Relaxed structures: amorphous SiO2/HfO2 with an oxide layer of 75% Sm and 25% Bi

Each slab has the added oxide between SiO2 below and HfO2 above. Learned potentials melted, quenched and relaxed it. DFT then relaxed only its middle, for up to 12 steps.

A slab (Bi2Hf24O108Si24Sm6), relaxed in r2SCAN:
164
Lattice="10.5 0 0 0 10.5 0 0 0 29" pbc="T T F"
O 4.412 6.795 5.031
O 7.144 5.593 5.132
O 6.762 8.245 5.171
O 9.366 8.758 5.179
O 7.743 0.365 5.365
O 1.712 7.989 5.361
Si 6.051 6.814 5.546
O 9.973 4.476 5.614
O 1.966 5.513 5.567
Si 2.872 6.86 5.752
Si 7.913 9.271 5.76
O 7.751 3.126 5.91
Si 8.308 4.665 5.936
O 5.55 1.588 6.041
Si 0.274 8.526 5.999
Si 7.18 1.645 6.24
Si 0.908 4.649 6.473
O 0.64 10.018 6.49
O 3.124 0.401 6.591
O 1.903 3.441 6.996
Si 4.538 0.977 7.159
O 5.881 6.712 7.158
O 10.245 7.582 7.199
O 8.402 5.485 7.333
O 3.268 7.054 7.329
O 7.734 9.245 7.408
Si 1.796 0.036 7.461
O 4.245 4.676 7.534
O 7.498 1.3 7.818
O 0.429 5.288 7.905
Si 4.544 6.226 7.916
Si 3.195 3.532 8.008
Si 9.655 6.299 7.984
O 5.365 10.351 8.009
O 4.045 2.17 8.117
O 1.057 1.199 8.356
Si 6.973 10.341 8.367
O 2.264 9.379 8.507
O 2.741 4.052 9.433
O 9.19 6.917 9.367
O 4.885 6.405 9.496
Si 0.639 1.082 9.936
O 6.936 10.257 9.952
Si 2.143 9.01 10.104
O 9.566 0.766 10.202
O 1.369 7.626 10.55
O 1.075 2.464 10.676
O 1.383 10.334 10.659
Si 2.144 3.692 10.85
Si 5.64 6.187 10.939
Si 8.698 7.274 10.863
O 3.547 8.965 10.853
O 7.205 6.666 10.958
O 5.523 1.884 11.055
O 8.825 8.865 11.238
Si 6.286 0.473 11.276
O 5.531 4.604 11.323
O 1.358 4.999 11.351
Si 9.046 10.456 11.557
Si 0.918 6.528 11.698
O 3.33 3.235 11.84
O 9.79 6.508 11.788
Si 4.98 3.187 11.963
O 4.934 7.151 12.026
O 7.673 0.715 12.121
O 5.515 9.863 12.125
Si 4.379 8.676 12.234
O 10.069 0.289 12.721
O 1.517 6.85 13.161
Bi 0.014 2.879 13.273
O 5.384 2.934 13.468
O 3.676 8.834 13.648
O 1.405 1.597 14.155
Bi 1.034 9.772 14.162
O 0.184 4.969 14.493
O 8.993 2.611 14.601
Si 0.777 6.484 14.617
Sm 6.701 1.598 14.744
O 10.079 7.572 14.712
O 6.691 8.53 15.032
O 4.802 0.702 15.394
O 9.895 9.982 15.436
Sm 2.982 1.888 15.718
Sm 4.619 9.035 15.732
Hf 8.462 8.457 15.826
O 1.761 6.65 15.905
O 2.183 10.303 16.106
Sm 9.226 4.571 16.258
O 8.208 6.476 16.345
O 7.272 3.1 16.368
O 7.548 0.147 16.487
Sm 9.509 1.354 16.462
O 0.819 2.993 16.605
O 3.192 8.381 17.75
O 8.401 8.634 17.916
O 2.884 1.639 18.008
O 2.829 4.814 18.039
O 0.28 5.213 18.045
Hf 1.851 6.699 17.983
O 5.512 4.807 18.134
O 0.62 8.409 18.14
O 5.729 8.652 18.069
Hf 1.885 10.045 18.138
O 0.364 0.975 18.203
O 5.619 1.384 18.198
Hf 6.717 3.154 18.279
Sm 6.984 6.623 18.267
Hf 1.605 3.279 18.41
Hf 7.032 10.263 18.467
O 8.23 1.717 18.629
O 8.245 4.486 18.552
O 3.167 6.723 19.637
Hf 4.391 8.413 19.629
Hf 4.275 1.462 19.711
Hf 4.234 4.942 19.691
Hf 9.71 8.416 19.651
O 3.212 10.156 19.673
Hf 9.729 1.158 19.83
Hf 9.708 5.165 19.764
O 8.511 6.779 19.871
O 0.197 3.169 20.006
O 3.116 3.184 19.99
O 8.463 10.068 19.953
O 5.716 3.145 20.184
O 0.53 6.705 20.159
O 5.61 6.695 20.177
O 0.521 10.063 20.221
O 5.71 10.189 20.184
O 9.797 1.417 21.826
O 4.542 4.918 21.849
O 9.796 4.916 21.826
O 4.542 8.417 21.85
O 9.795 8.416 21.826
O 4.543 1.419 21.85
O 1.825 1.411 22.035
O 7.07 1.42 22.034
O 1.824 4.912 22.033
O 7.069 4.917 22.034
O 1.825 8.413 22.036
O 7.067 8.418 22.036
Hf 0.71 3.162 22.311
Hf 5.955 3.167 22.332
Hf 0.71 6.663 22.311
Hf 5.955 6.666 22.332
Hf 0.71 10.162 22.314
Hf 5.955 10.169 22.331
Hf 3.29 1.411 23.433
Hf 8.547 1.417 23.414
Hf 3.289 4.912 23.431
Hf 8.547 4.916 23.414
Hf 3.29 8.412 23.433
Hf 8.546 8.416 23.414
O 2.142 3.162 23.849
O 4.585 3.165 23.807
O 7.4 3.169 23.85
O 9.84 3.163 23.782
O 2.142 6.661 23.849
O 4.585 6.663 23.806
O 7.4 6.666 23.848
O 9.839 6.667 23.781
O 4.585 10.165 23.806
O 7.399 10.17 23.849
O 9.838 10.166 23.782
O 2.142 10.161 23.854

A slab (Bi2Hf24O108Si24Sm6), relaxed in r2SCAN:
164
Lattice="10.5 0 0 0 10.5 0 0 0 29" pbc="T T F"
O 4.008 6.889 5.153
O 0.987 2.714 5.291
O 1.86 5.415 5.279
O 1.375 8.033 5.337
O 0.278 0.039 5.484
O 5.607 4.732 5.524
O 6.736 7.254 5.538
Si 2.464 6.873 5.75
O 9.162 8.438 5.691
Si 5.41 6.345 5.847
O 5.872 1.86 5.874
Si 0.933 4.253 5.913
O 9.908 4.815 6.018
Si 0.179 8.973 5.99
Si 1.073 1.298 6.143
O 6.916 9.828 6.137
Si 6.163 3.413 6.341
Si 7.649 8.38 6.329
O 2.594 0.757 6.364
O 7.766 3.491 6.359
Si 6.219 0.589 6.871
Si 8.824 4.387 7.159
O 1.383 4.031 7.442
O 5.21 6.527 7.446
O 2.664 7.051 7.37
O 4.829 0.07 7.567
O 0.377 8.959 7.589
O 0.527 1.597 7.673
Si 3.307 0.58 7.819
O 5.564 3.476 7.841
O 8.032 5.595 7.839
O 7.77 8.082 7.939
O 7.292 1.156 7.983
Si 3.836 6.4 8.297
O 3.392 2.081 8.441
Si 0.557 3.048 8.421
O 9.531 3.603 8.399
O 3.46 4.846 8.42
Si 4.21 3.451 8.705
O 2.446 10.055 8.781
Si 7.97 6.824 8.911
Si 1.197 9.059 8.959
Si 6.9 0.478 9.545
O 4.171 7.426 9.494
O 1.343 7.519 9.521
O 6.209 9.431 9.613
O 6.711 6.853 9.936
O 9.283 7.012 9.854
O 0.956 2.983 9.976
Si 5.572 8.018 10.113
O 5.663 1.312 10.2
O 4.585 3.587 10.287
O 0.568 9.773 10.296
O 8.183 0.567 10.468
Si 0.245 6.88 10.546
O 0.481 5.357 10.894
Si 5.259 2.47 11.257
Si 0.3 3.789 11.267
O 9.23 3.392 11.476
O 5.115 8.099 11.664
Si 1.114 9.307 11.769
O 0.478 7.794 11.919
O 6.616 2.99 12.023
O 2.739 9.533 12.035
O 4.247 2.056 12.437
Bi 8.639 10.047 12.374
O 1.142 3.415 12.546
Si 8.149 3 12.623
Si 4.219 9.002 12.683
O 0.384 10.343 12.776
Sm 2.056 1.605 13.128
O 5.306 10.087 13.177
O 8.376 1.482 13.285
O 8.16 3.976 13.881
O 3.893 8.134 13.989
Sm 5.486 1.464 14.521
O 8.258 9.534 14.48
Bi 6.384 5.029 14.644
O 7.71 6.632 14.887
Sm 6.215 8.444 14.92
O 3.37 1.595 14.997
O 0.885 1.638 15.207
Sm 9.127 1.054 15.706
Sm 9.458 7.769 15.777
O 6.209 3.217 15.876
O 5.803 10.306 15.973
Si 2.212 1.168 16.059
O 5.228 6.664 16.052
O 0.976 6.852 16.139
Sm 3.01 7.841 16.058
O 10.186 9.819 16.272
O 2.28 10.087 16.368
O 7.579 1.206 17.548
O 2.319 1.922 17.497
O 7.205 8.315 17.544
O 7.261 4.978 17.747
O 4.581 8.435 17.846
O 4.944 1.417 17.944
O 10.219 1.427 17.883
O 2.039 4.799 17.909
O 4.768 4.793 17.947
O 10.007 4.757 17.926
Hf 6.075 3.199 17.99
Hf 5.947 6.576 18.046
O 9.898 8.066 18.002
Hf 0.672 9.84 18.038
Hf 6.037 10.142 18.016
O 1.913 8.207 18.072
Hf 0.84 3.174 18.346
Hf 0.828 6.426 18.281
Hf 8.695 1.319 19.327
O 2.267 10.291 19.345
Hf 3.507 1.406 19.393
O 7.528 3.044 19.426
Hf 3.425 4.824 19.449
Hf 8.584 4.868 19.375
Hf 8.506 8.316 19.435
Hf 3.375 8.412 19.481
O 7.474 10.092 19.521
O 7.443 6.632 19.595
O 2.279 6.537 19.746
O 2.243 3.048 19.77
O 4.781 6.648 19.796
O 10.009 10.042 19.762
O 4.777 10.102 19.837
O 4.813 3.112 19.859
O 10.008 3.064 19.891
O 9.996 6.49 19.901
O 3.628 1.328 21.533
O 8.879 1.332 21.522
O 3.628 4.828 21.533
O 8.882 4.834 21.519
O 3.624 8.335 21.534
O 8.878 8.342 21.519
O 0.91 1.333 21.724
O 6.156 1.33 21.727
O 0.911 4.83 21.721
O 6.156 4.833 21.719
O 0.908 8.334 21.726
O 6.154 8.333 21.72
Hf 5.043 3.081 22.013
Hf 10.296 3.081 22.004
Hf 5.042 6.582 22.014
Hf 10.297 6.582 22.002
Hf 5.04 10.082 22.016
Hf 10.294 10.085 22.006
Hf 2.38 1.329 23.119
Hf 7.634 1.331 23.109
Hf 2.379 4.827 23.117
Hf 7.633 4.833 23.104
Hf 2.378 8.331 23.12
Hf 7.631 8.333 23.105
O 1.232 3.082 23.54
O 3.676 3.077 23.489
O 6.487 3.085 23.535
O 8.927 3.083 23.475
O 1.235 6.579 23.535
O 3.677 6.58 23.489
O 6.488 6.584 23.533
O 8.929 6.585 23.472
O 1.232 10.083 23.54
O 3.676 10.081 23.494
O 6.486 10.08 23.538
O 8.928 10.085 23.482

A slab (Bi2Hf24O108Si24Sm6), relaxed in r2SCAN:
164
Lattice="10.5 0 0 0 10.5 0 0 0 29" pbc="T T F"
O 7.545 0.778 5.187
O 10.329 0.141 5.303
O 1.851 8.677 5.415
O 4.796 1.503 5.531
O 2.401 5.958 5.633
O 2.276 0.732 5.681
O 6.737 3.185 5.699
Si 8.825 0.057 5.916
Si 6.364 1.635 5.944
O 4.416 7.71 5.916
O 8.548 8.969 5.911
Si 1.202 10.078 6.008
O 6.147 5.694 6.111
Si 2.773 7.508 6.069
O 2.776 3.269 6.191
Si 3.366 1.736 6.298
O 0.393 4.509 6.647
Si 2.027 4.667 6.601
Si 6.69 4.343 6.812
O 9.346 6.672 6.852
Si 5.548 6.995 6.873
Si 8.456 7.984 7.177
O 8.913 0.657 7.448
O 8.212 4.478 7.354
O 6.854 7.806 7.385
O 6.475 1.238 7.527
Si 9.656 5.201 7.463
O 0.888 9.844 7.599
O 2.497 7.604 7.668
O 3.584 1.217 7.814
O 5.593 3.934 7.954
O 2.55 5.073 8.089
O 4.798 6.534 8.233
Si 7.773 1.135 8.51
O 9.142 8.653 8.481
Si 3.217 6.475 8.579
Si 0.05 9.358 8.901
O 10.115 5.268 9.01
O 7.639 2.587 9.251
Si 3.732 1.304 9.407
Si 6.133 3.333 9.422
O 7.409 0.071 9.679
O 5.02 2.209 9.828
O 0.881 8.244 9.803
O 10.391 0.129 9.875
O 3.882 10.225 9.93
O 2.384 1.921 10.04
O 3.217 6.633 10.167
O 6.271 4.573 10.402
Si 10.326 5.163 10.598
O 1.393 4.933 10.931
O 6.867 8.376 10.998
Si 6.872 10.005 11.081
Sm 5.442 6.432 11.218
O 9.865 6.631 11.251
Si 0.529 7.87 11.328
Bi 1.056 1.082 11.396
O 9.579 4.025 11.434
Si 2.542 5.905 11.52
Si 4.043 9.921 11.54
O 5.531 0.16 11.765
O 1.733 7.174 12.162
O 10.365 8.958 12.247
O 2.726 0.022 12.268
O 3.762 5.386 12.326
O 4.325 8.524 12.314
O 7.934 10.242 12.315
Sm 8.35 7.957 12.665
Si 9.321 3.591 12.991
O 9.526 2.001 13.096
O 7.739 3.912 13.187
O 6.511 6.547 13.155
Hf 8.256 0.754 14.015
O 5.287 3.157 14.039
O 10.273 4.277 14.116
Si 6.787 3.606 14.462
Sm 4.674 9.339 14.59
Si 6.598 6.504 14.774
Bi 1.15 7.997 14.799
O 9.585 10.12 14.812
O 8.021 7.357 14.902
O 3.885 0.968 15.017
O 2.798 3.387 15.005
Si 4.202 2.564 15.106
O 6.935 9.993 15.079
O 7.441 2.285 15.179
O 6.763 4.976 15.332
O 1.803 6.056 15.296
Hf 1.124 4.153 15.617
O 5.43 7.281 15.56
O 2.886 8.622 15.763
Hf 8.482 8.992 16.101
O 10.201 7.835 16.442
O 4.765 2.705 16.634
O 0.87 2.512 16.85
Sm 3.252 6.665 17.134
Sm 3.007 1.126 17.391
Sm 6.632 1.569 17.424
O 8.579 0.046 17.573
O 1.096 5.087 17.58
O 4.948 0.037 17.671
O 8.57 2.768 17.741
O 7.732 8.15 17.717
O 1.071 0.002 17.783
O 5.001 5.323 17.835
O 8.363 5.636 18.038
Hf 10.096 1.484 18.084
Hf 10.229 6.659 18.179
O 4.699 7.864 18.316
Hf 6.439 6.732 18.435
O 1.64 7.617 18.458
O 3.065 2.875 18.962
O 6.45 3.001 19.171
Hf 8.331 4.041 19.289
Hf 4.745 4.069 19.335
Hf 1.439 4.091 19.393
O 9.881 8.158 19.442
Hf 1.182 9.319 19.37
Hf 8.227 9.377 19.396
Hf 4.987 9.488 19.371
O 10.313 2.859 19.537
O 3.061 10.266 19.706
O 6.664 0.217 19.764
O 10.004 0.177 19.833
O 10.214 5.4 19.841
O 3.058 5.323 19.858
O 6.577 5.377 19.912
O 6.631 8.139 19.895
O 1.339 4.219 21.502
O 4.841 4.219 21.499
O 8.343 4.221 21.497
O 1.333 9.47 21.494
O 4.842 9.469 21.494
O 8.352 9.471 21.494
O 1.34 1.498 21.689
O 4.841 1.494 21.69
O 8.343 1.497 21.686
O 1.338 6.745 21.691
O 4.839 6.744 21.691
O 8.34 6.747 21.686
Hf 3.088 0.383 21.978
Hf 6.593 0.382 21.976
Hf 10.091 0.379 21.98
Hf 3.087 5.63 21.984
Hf 6.59 5.631 21.981
Hf 10.088 5.628 21.982
Hf 1.34 2.964 23.084
Hf 4.841 2.966 23.081
Hf 8.343 2.964 23.08
Hf 1.337 8.217 23.079
Hf 4.84 8.216 23.078
Hf 8.342 8.216 23.077
O 3.086 9.51 23.446
O 6.593 9.509 23.446
O 3.09 1.818 23.505
O 6.592 1.817 23.504
O 10.09 1.813 23.507
O 3.09 4.259 23.457
O 6.592 4.258 23.452
O 10.086 4.256 23.456
O 3.089 7.07 23.506
O 6.59 7.069 23.505
O 10.087 7.065 23.506
O 10.091 9.508 23.457

A slab (Bi2Hf24O108Si24Sm6), relaxed in r2SCAN:
164
Lattice="10.5 0 0 0 10.5 0 0 0 29" pbc="T T F"
O 3.939 5.173 5.045
O 6.318 6.711 5.022
O 8.316 8.392 5.2
O 9.181 1.003 5.342
O 1.421 1.264 5.276
O 1.202 4.577 5.34
O 3.978 0.631 5.476
O 8.992 4.563 5.538
O 10.44 6.802 5.548
O 5.67 9.144 5.508
O 0.269 9.429 5.476
O 6.534 1.057 5.701
Si 5.37 5.598 5.713
Si 6.825 8.054 5.783
Si 0.126 0.5 5.859
O 6.305 4.277 5.87
Si 2.709 4.539 5.932
Si 9.786 8.22 5.907
Si 10.389 5.257 6.021
Si 2.78 1.459 6.145
Si 5.329 0.082 6.151
O 3.137 3.019 6.23
Si 7.97 1.132 6.423
Si 7.769 4.099 6.528
O 8.038 2.604 7.058
O 4.993 6.322 7.114
O 2.613 5.385 7.317
O 7.034 8.044 7.412
O 0.086 0.824 7.472
O 9.595 8.329 7.522
O 8.042 10.459 7.535
O 2.591 0.856 7.646
O 10.423 5.112 7.655
O 5.168 0.045 7.774
O 7.86 4.992 7.878
Si 8.206 8.943 8.101
Si 3.793 6.082 8.157
Si 1.27 0.757 8.573
O 4.251 2.546 8.729
Si 9.235 4.966 8.747
O 3.439 7.467 8.939
Si 4.94 1.079 9.022
O 1.212 9.797 9.214
O 4.399 5.115 9.304
O 1.538 2.032 9.557
O 7.863 8.853 9.643
O 6.381 1.24 9.727
O 9.479 3.665 9.726
O 9.187 6.191 9.836
Si 3.108 2.304 9.933
O 3.819 0.81 10.236
Si 3.741 7.675 10.538
O 5.371 8.051 10.74
O 0.066 8.133 10.847
Si 1.197 9.297 10.756
Si 4.104 4.89 10.885
Si 6.911 8.556 10.902
O 8.586 1.521 11.032
O 3.156 3.541 10.969
O 2.702 8.759 11.126
Si 7.019 1.122 11.202
Si 9.24 3.034 11.228
Si 9.475 7.007 11.195
O 3.363 6.294 11.312
O 0.777 0.084 11.571
O 6.863 10.011 11.618
O 5.353 4.755 11.829
O 7.969 7.623 11.776
O 8.284 3.968 12.114
O 10.453 2.747 12.298
O 6.317 1.837 12.447
O 9.896 6.321 12.592
Hf 10.349 0.722 13.203
Sm 6.49 3.902 13.377
O 8.537 0.298 13.804
O 0.533 9.446 14
Sm 10.057 4.357 14.058
Hf 8.648 7.188 14.121
Bi 6.577 10.321 14.069
O 7.824 5.477 14.342
O 1.047 1.472 14.614
O 7.177 8.376 14.743
O 3.847 0.434 15.19
Hf 1.933 10.125 15.202
O 9.988 6.789 15.438
O 9.027 2.961 15.507
O 5.437 3.349 15.817
O 1.07 4.357 15.774
O 4.555 5.933 15.779
O 2.456 8.373 16.132
O 6.522 0.526 16.219
Bi 4.828 7.997 16.179
Hf 4.819 1.459 16.562
Sm 0.453 2.356 16.632
Si 5.095 4.73 16.703
Sm 1.158 6.375 16.755
O 1.273 0.131 16.972
Sm 7.725 3.013 17.281
O 6.502 5.042 17.444
O 6.41 7.868 17.676
O 3.953 4.333 17.777
O 9.078 1.229 17.949
O 3.674 0.666 17.998
O 9.06 4.742 18.082
O 3.932 8.142 18.13
Sm 7.595 9.924 18.064
O 8.94 8.072 18.161
Hf 2.316 9.48 18.35
O 5.943 1.874 18.367
Hf 7.741 6.428 18.451
O 1.182 7.801 18.588
O 0.683 2.664 19.006
O 1.419 5.144 19.021
Hf 3.219 4.617 19.579
O 6.027 9.862 19.638
O 0.847 10.082 19.644
Hf 4.733 0.982 19.733
Hf 10.059 1.17 19.719
Hf 10.16 4.421 19.703
Hf 10.163 8.299 19.747
Hf 5.133 7.998 19.759
O 6.566 6.622 19.96
O 9.254 6.358 20.123
O 3.625 2.749 20.227
O 3.728 6.404 20.228
O 3.525 9.79 20.186
O 8.848 9.905 20.154
O 8.907 2.861 20.253
O 4.867 1.1 21.862
O 10.117 1.099 21.86
O 4.867 4.605 21.862
O 10.117 4.608 21.858
O 4.868 8.105 21.862
O 10.119 8.106 21.859
O 2.34 1.109 22.056
O 7.589 1.11 22.056
O 2.34 4.608 22.057
O 7.589 4.609 22.054
O 2.34 8.108 22.055
O 7.591 8.107 22.055
Hf 3.454 2.859 22.348
Hf 8.703 2.86 22.345
Hf 3.455 6.36 22.345
Hf 8.706 6.358 22.343
Hf 3.456 9.858 22.345
Hf 8.706 9.859 22.343
Hf 0.869 1.105 23.444
Hf 6.12 1.106 23.446
Hf 0.869 4.607 23.444
Hf 6.12 4.607 23.446
Hf 0.869 8.107 23.444
Hf 6.121 8.107 23.445
O 4.827 2.857 23.82
O 10.077 2.86 23.814
O 4.827 6.361 23.818
O 10.076 6.36 23.816
O 4.827 9.859 23.818
O 10.076 9.858 23.816
O 2.017 2.857 23.872
O 7.268 2.859 23.872
O 2.017 6.357 23.87
O 7.269 6.356 23.87
O 2.017 9.858 23.869
O 7.268 9.857 23.868

A slab (Bi2Hf24O108Si24Sm6), relaxed in r2SCAN:
164
Lattice="10.5 0 0 0 10.5 0 0 0 30" pbc="T T F"
O 1.486 5.811 5.47
O 2.027 2.975 5.726
O 1.448 0.438 5.763
O 0.643 8.482 5.826
O 9.312 0.175 6.144
O 3.98 1.221 6.141
O 10.128 4.132 6.223
Si 1.259 4.335 6.183
O 6.756 0.891 6.307
Si 1.515 7.2 6.379
O 5.111 9.277 6.387
Si 0.287 9.986 6.386
Si 2.407 1.551 6.459
O 3.102 7.544 6.593
Si 5.26 0.381 6.712
Si 8.188 0.898 7.119
Si 4.492 8.036 7.271
O 8.543 2.497 7.445
O 7.865 5.227 7.399
Si 9.067 4.085 7.478
O 5.612 6.841 7.466
O 1.867 4.511 7.686
O 0.76 6.857 7.785
O 0.387 9.993 8.009
O 2.063 1.444 8.09
O 5.217 0.581 8.312
Si 6.961 6.324 8.265
O 8.077 10.421 8.464
Si 0.943 5.465 8.606
O 10.018 4.666 8.729
O 7.754 7.709 8.698
O 4.125 8.691 8.727
Si 0.948 0.635 9.01
Si 7.795 9.135 9.418
Si 4.861 9.972 9.421
O 10.482 1.944 9.542
O 6.518 5.682 9.643
O 6.328 9.423 10.025
O 1.462 5.682 10.058
Si 9.832 3.246 10.24
O 8.237 3.331 10.316
O 3.996 5.788 10.325
O 1.42 10.425 10.357
O 8.95 8.9 10.504
O 2.396 7.963 10.759
O 4.121 10.324 10.769
Si 5.51 5.793 10.924
Si 2.621 6.359 11.001
O 0.045 4.005 11.437
Si 1.731 9.26 11.468
O 5.951 4.393 11.642
Si 7.361 3.581 11.781
O 5.612 7.085 11.876
Si 9.402 8.217 11.916
O 9.703 6.606 11.991
O 0.314 8.934 12.205
O 7.187 2.168 12.455
O 2.47 5.971 12.509
Bi 5.157 9.134 12.463
O 8.37 4.519 12.649
Si 9.902 5.068 12.62
O 2.645 9.659 12.747
O 8.201 8.652 12.915
O 0.16 4.925 14.015
O 3.261 3.026 14.217
O 4.068 8.267 14.262
Sm 3.127 5.137 14.433
Si 2.81 9.345 14.39
Si 7.848 9.328 14.409
O 6.468 10.226 14.509
Sm 7.845 1.935 14.597
O 9.043 10.365 14.715
O 3.383 0.363 14.771
Si 2.745 1.876 15.178
O 1.488 9.027 15.207
O 1.138 1.916 15.305
O 7.814 4.094 15.332
O 7.627 7.976 15.31
Bi 9.815 7.293 15.583
O 5.309 5.118 15.68
O 6.085 2.426 15.993
Si 6.448 4.026 16.195
Sm 0.011 3.878 16.29
Sm 0.168 0.116 16.4
Sm 5.181 0.413 16.434
O 2.095 5.299 16.387
Sm 5.583 7.282 16.38
O 9.159 1.945 16.595
O 3.388 1.91 16.677
O 9.326 5.763 16.835
O 4.18 8.933 16.902
O 9.491 8.77 16.966
O 6.737 4.313 17.811
O 7.056 0.16 18.107
O 1.47 3.468 18.189
O 7.03 7.32 18.201
O 1.805 0.147 18.265
Hf 2.772 5.43 18.279
O 4.421 6.75 18.306
O 1.863 7.361 18.352
O 9.633 0.234 18.531
Hf 8.433 1.848 18.523
O 9.348 3.737 18.495
O 4.072 3.8 18.527
O 4.355 0.389 18.591
Hf 3.079 8.984 18.609
Hf 2.995 2.034 18.734
Hf 8.363 5.577 18.728
Hf 8.384 8.957 18.763
O 9.468 7.232 18.949
O 6.79 2.147 19.738
Hf 5.534 3.87 19.926
O 1.562 5.388 19.929
Hf 5.645 7.168 19.933
Hf 0.53 0.189 20.04
Hf 5.787 0.302 19.958
Hf 0.344 3.674 19.968
Hf 0.602 7.231 20.029
O 6.856 5.479 20.119
O 6.82 9.016 20.132
O 1.598 1.953 20.231
O 4.306 8.867 20.269
O 1.63 9.006 20.253
O 9.524 1.961 20.362
O 4.338 2.055 20.436
O 9.573 5.331 20.461
O 4.342 5.512 20.497
O 9.566 9.135 20.465
O 0.227 0.241 22.078
O 5.48 0.232 22.09
O 0.228 3.739 22.081
O 5.484 3.735 22.087
O 0.231 7.236 22.082
O 5.484 7.227 22.093
O 2.953 0.227 22.274
O 8.199 0.242 22.282
O 2.953 3.727 22.276
O 8.201 3.744 22.287
O 2.957 7.226 22.281
O 8.202 7.239 22.285
Hf 4.069 1.979 22.567
Hf 9.315 1.991 22.567
Hf 4.071 5.475 22.571
Hf 9.317 5.49 22.571
Hf 4.07 8.978 22.572
Hf 9.314 8.991 22.565
Hf 1.48 0.229 23.662
Hf 6.731 0.237 23.675
Hf 1.481 3.727 23.665
Hf 6.73 3.737 23.677
Hf 1.482 7.228 23.666
Hf 6.732 7.234 23.68
O 0.187 1.987 24.038
O 5.437 1.986 24.044
O 0.185 5.485 24.044
O 0.184 8.991 24.036
O 2.629 1.976 24.089
O 7.88 1.988 24.097
O 2.626 5.474 24.09
O 5.434 5.479 24.053
O 7.879 5.491 24.103
O 2.625 8.977 24.089
O 5.434 8.984 24.051
O 7.876 8.988 24.095

A slab (Bi2Hf24O108Si24Sm6), relaxed in r2SCAN:
164
Lattice="10.5 0 0 0 10.5 0 0 0 30" pbc="T T F"
O 1.109 0.936 5.537
O 3.78 10.468 5.459
O 9.047 0.356 5.748
O 6.567 9.819 5.717
O 8.426 7.992 5.876
Si 2.573 0.771 6.218
Si 8.095 9.594 6.25
Si 10.237 1.318 6.372
O 10.096 2.97 6.383
O 6.473 6.124 6.374
Si 5.128 10.182 6.383
O 3.135 2.263 6.557
O 8.878 5.301 6.621
Si 7.968 6.648 6.731
O 5.051 3.951 6.902
O 5.435 1.147 7.064
Si 9.962 4.317 7.345
O 4.681 8.892 7.268
Si 4.541 2.48 7.353
Si 5.628 5.337 7.525
O 0.673 5.413 7.624
O 2.347 10.496 7.654
O 10.433 0.871 7.927
O 8.275 9.634 7.862
O 2.32 7.533 8.043
O 4.578 6.407 8.133
O 7.896 7.128 8.3
Si 3.906 7.888 8.281
Si 0.96 6.769 8.518
O 10.276 7.886 8.506
O 6.603 4.826 8.723
Si 1.273 0.52 8.758
O 9.624 3.639 8.791
Si 8.754 8.41 8.814
O 4.354 2.448 8.959
O 1.797 1.919 9.367
O 7.426 2.247 9.846
O 2.751 4.322 9.8
O 4.064 8.478 9.768
Si 3.063 2.731 9.954
Si 8.69 3.171 10.004
O 1.053 10.026 10.02
O 1.149 6.34 10.086
O 8.437 8.791 10.307
Si 6.725 5.125 10.352
O 8.264 4.619 10.739
O 6.63 6.692 10.83
Si 2.218 5.398 10.882
O 9.705 2.48 11.132
O 5.642 4.337 11.238
Si 3.742 7.961 11.26
Sm 5.777 2.13 11.418
O 3.559 2.282 11.386
O 3.505 6.352 11.363
Si 1.208 9.674 11.604
O 2.438 8.67 11.832
Si 8.759 9.161 11.82
O 8.381 0.22 12.034
O 5.046 8.344 12.145
O 10.323 8.984 12.101
O 1.688 4.706 12.205
Si 6.358 7.383 12.272
Si 8.973 1.679 12.375
O 1.517 0.437 12.548
O 7.643 8.353 12.715
O 7.74 2.583 12.827
Sm 10.021 4.523 12.847
O 9.659 6.486 13.252
O 6.152 6.392 13.509
O 10.063 1.722 13.558
O 5.267 2.749 13.593
Sm 4.378 4.733 13.558
Si 0.916 0.89 13.996
O 1.986 1.867 14.746
O 8.395 4.491 14.717
Sm 8.215 6.938 14.751
O 0.457 10.169 14.89
Bi 6.837 2.74 15.001
O 2.67 4.516 15.001
O 0.211 3.603 15.219
Si 1.801 3.274 15.554
O 5.657 4.305 15.757
O 1.907 7.688 15.845
Si 9.437 4.287 15.991
O 9.193 8.273 16.327
O 10.051 5.702 16.463
Sm 4.041 8.848 16.516
Hf 0.63 8.935 16.474
O 4.323 6.655 16.622
O 5.987 9.746 16.842
O 7.365 6.375 16.892
O 8.549 3.372 16.961
O 2.018 3.387 17.139
Sm 2.211 5.839 17.141
O 2.157 10.068 17.167
Hf 5.686 5.468 17.41
Hf 9.009 6.898 17.946
Bi 7.453 10.257 18.262
O 0.348 7.918 18.41
O 3.959 4.797 18.592
O 3.711 8.682 18.738
O 9.307 1.594 18.832
O 3.895 1.488 18.902
O 1.407 1.558 18.95
O 9.182 5.072 18.932
Hf 8.153 3.226 18.981
O 6.471 4.437 19.109
O 8.362 8.37 19.149
Hf 2.574 10.417 19.098
Hf 2.511 3.233 19.21
O 1.488 5.114 19.196
O 6.679 1.856 19.252
O 5.807 6.831 19.407
O 6.136 9.953 19.942
Hf 4.983 5.134 20.337
Hf 4.904 8.349 20.287
Hf 10.034 8.622 20.349
O 1.036 9.993 20.302
Hf 5.181 1.299 20.389
Hf 10.471 1.41 20.388
Hf 10.484 4.887 20.459
O 1.165 3.168 20.76
O 4.073 3.252 20.814
O 9.087 3.265 20.849
O 9.643 6.724 20.927
O 3.805 10.24 20.898
O 9.103 10.305 20.941
O 3.832 6.698 20.974
O 5.104 1.483 22.55
O 10.351 1.482 22.544
O 10.354 4.978 22.542
O 5.106 8.479 22.548
O 10.353 8.48 22.544
O 5.103 4.984 22.55
O 2.578 1.485 22.746
O 7.824 1.484 22.738
O 2.576 4.986 22.744
O 7.826 4.986 22.737
O 2.575 8.487 22.746
O 7.828 8.483 22.738
Hf 3.692 3.237 23.035
Hf 8.94 3.234 23.024
Hf 3.69 6.737 23.036
Hf 8.942 6.734 23.025
Hf 3.692 10.235 23.037
Hf 8.941 10.235 23.026
Hf 1.105 1.484 24.13
Hf 6.358 1.482 24.132
Hf 1.104 4.982 24.131
Hf 6.359 4.984 24.131
Hf 1.103 8.483 24.132
Hf 6.36 8.481 24.132
O 5.064 3.237 24.507
O 10.311 3.235 24.498
O 5.064 6.739 24.506
O 10.31 6.734 24.499
O 5.066 10.233 24.507
O 10.312 10.234 24.499
O 2.252 3.235 24.558
O 7.505 3.234 24.55
O 2.25 6.734 24.559
O 7.507 6.732 24.555
O 2.251 10.235 24.561
O 7.507 10.233 24.553
